Relaxed structures: P-6m2 WC(10-10) on Fm-3m LiH(100)

1 cell of WC(10-10) on 1 of LiH(100), with [1-210] along [011]; the film is strained by −0.4% and −2.9% in the plane and +0.9% along its normal. The learned potential PET-MAD placed the film on the substrate, for up to three pairs of terminations. DFT then relaxed up to 6 Å on each side of the interface, with the rest of the substrate held and the rest of the film rigid, and the same atoms of each slab alone.

The interface (5 C, 9 H, 9 Li and 5 W atoms), relaxed in r2SCAN+rVV10:
28
Lattice="2.822 0 0 0 2.822 0 0 0 43.2" pbc="T T F"
H 1.411 1.412 7.013
Li 2.821 2.821 7.076
H 0.001 0.001 9
Li 1.409 1.412 8.996
Li 0 0 10.978
H 1.411 1.411 10.978
H 0 0 12.974
Li 1.411 1.411 12.974
Li 0 0 14.969
H 1.411 1.411 14.969
H 0 0 16.965
Li 1.411 1.411 16.965
Li 0 0.061 18.984
H 1.411 1.472 18.965
H 0.001 0.122 20.974
Li 1.412 1.533 21.006
H 1.413 1.61 22.981
Li 0.001 0.179 23.066
C 0.004 0.353 25.419
W 1.415 1.771 26.048
C 1.415 0.363 27.763
W 0.004 1.775 28.609
C 0.006 0.365 30.293
W 1.414 1.778 31.15
C 1.412 0.365 32.832
W 0.001 1.778 33.699
C 2.818 0.365 35.402
W 1.408 1.777 36.166

The strained slab of P-6m2 WC(10-10) alone (5 C and 5 W atoms), relaxed in r2SCAN+rVV10:
10
Lattice="2.822 0 0 0 2.822 0 0 0 24" pbc="T T F"
C 0.007 0.709 6.622
W 1.417 2.12 7.266
C 1.418 0.709 8.974
W 0.007 2.12 9.82
C 0.008 0.708 11.503
W 1.416 2.121 12.36
C 1.414 0.708 14.042
W 0.003 2.121 14.909
C 2.821 0.708 16.612
W 1.41 2.12 17.376
